Relaxed crystal structures

RbSiH3 (P21/m), relaxed in r2SCAN:
{"group": "P2_1/m", "cell": {"a": 4.945, "b": 5.512, "c": 7.107, "beta": 109.05}, "sites": [["Rb", "2e", 0.1119, 0.25, 0.2481], ["Si", "2e", 0.4293, 0.25, 0.8165], ["H", "2e", 0.131, 0.25, 0.8381], ["H", "4f", 0.3534, 0.0463, 0.6589]]}

BaSiH2 (Pnma), relaxed in r2SCAN:
{"group": "Pnma", "cell": {"a": 14.656, "b": 4.177, "c": 4.86}, "sites": [["Ba", "4c", 0.1515, 0.25, 0.0225], ["Si", "4c", 0.9605, 0.25, 0.4203], ["H", "4c", 0.2363, 0.25, 0.5236], ["H", "4c", 0.885, 0.25, 0.6374]]}

BaSiH2 (Pnma), relaxed in PBEsol:
{"group": "Pnma", "cell": {"a": 13.256, "b": 4.234, "c": 4.875}, "sites": [["Ba", "4c", 0.1531, 0.25, 0.0183], ["Si", "4c", 0.9554, 0.25, 0.4345], ["H", "4c", 0.2323, 0.25, 0.5213], ["H", "4c", 0.8779, 0.25, 0.6714]]}

EuSiH2 (Pnma), relaxed in r2SCAN:
{"group": "Pnma", "cell": {"a": 13.134, "b": 3.995, "c": 4.205}, "sites": [["Eu", "4c", 0.1563, 0.25, -0.0301], ["Si", "4c", 0.9472, 0.25, 0.5131], ["H", "4c", 0.2461, 0.25, 0.4786], ["H", "4c", 0.9471, 0.25, 0.8903]]}

BaSiH2 (Pnma), relaxed in r2SCAN:
{"group": "Pnma", "cell": {"a": 15.813, "b": 4.121, "c": 4.487}, "sites": [["Ba", "4c", 0.1544, 0.25, -0.026], ["Si", "4c", 0.9561, 0.25, 0.5241], ["H", "4c", 0.2452, 0.25, 0.4798], ["H", "4c", 0.9585, 0.25, 0.869]]}

Hf2W2SiH5 (P4/nmm), relaxed in r2SCAN:
{"group": "P4/nmm", "origin": 2, "cell": {"a": 3.146, "c": 19.834}, "sites": [["Si", "2c", 0.25, 0.25, 0.0352], ["W", "2c", 0.25, 0.25, 0.901], ["W", "2c", 0.25, 0.25, 0.1832], ["Hf", "2c", 0.25, 0.25, 0.6966], ["Hf", "2c", 0.25, 0.25, 0.4345], ["H", "4f", 0.75, 0.25, 0.2374], ["H", "4f", 0.75, 0.25, 0.3684], ["H", "2b", 0.75, 0.25, 0.5]]}

Hf2Re2SiH5 (P4/nmm), relaxed in r2SCAN:
{"group": "P4/nmm", "origin": 2, "cell": {"a": 3.107, "c": 19.737}, "sites": [["Si", "2c", 0.25, 0.25, 0.0356], ["Re", "2c", 0.25, 0.25, 0.9057], ["Re", "2c", 0.25, 0.25, 0.1844], ["Hf", "2c", 0.25, 0.25, 0.6986], ["Hf", "2c", 0.25, 0.25, 0.4336], ["H", "4f", 0.75, 0.25, 0.2337], ["H", "4f", 0.75, 0.25, 0.3672], ["H", "2b", 0.75, 0.25, 0.5]]}

Hf3W5Si2H10 (P4mm), relaxed in r2SCAN:
{"group": "P4mm", "cell": {"a": 3.162, "c": 19.126}, "sites": [["Si", "1a", 0, 0, 0.036], ["W", "1b", 0.5, 0.5, 0.1022], ["W", "1a", 0, 0, 0.1886], ["H", "2c", 0.5, 0, 0.2447], ["Hf", "1b", 0.5, 0.5, 0.3126], ["H", "2c", 0.5, 0, 0.38], ["Hf", "1a", 0, 0, 0.4479], ["H", "2c", 0.5, 0, 0.513], ["W", "1b", 0.5, 0.5, 0.5661], ["H", "2c", 0.5, 0, 0.6203], ["Hf", "1a", 0, 0, 0.6854], ["H", "2c", 0.5, 0, 0.7538], ["W", "1b", 0.5, 0.5, 0.8108], ["W", "1a", 0, 0, 0.897], ["Si", "1b", 0.5, 0.5, 0.9627]]}

Ta4SiH5 (P4/nmm), relaxed in r2SCAN:
{"group": "P4/nmm", "origin": 2, "cell": {"a": 3.331, "c": 17.572}, "sites": [["Si", "2c", 0.25, 0.25, 0.0394], ["Ta", "2c", 0.25, 0.25, 0.8871], ["Ta", "2c", 0.25, 0.25, 0.2006], ["Ta", "2c", 0.25, 0.25, 0.6827], ["Ta", "2c", 0.25, 0.25, 0.4368], ["H", "4f", 0.75, 0.25, 0.2628], ["H", "4f", 0.75, 0.25, 0.3794], ["H", "2b", 0.75, 0.25, 0.5]]}
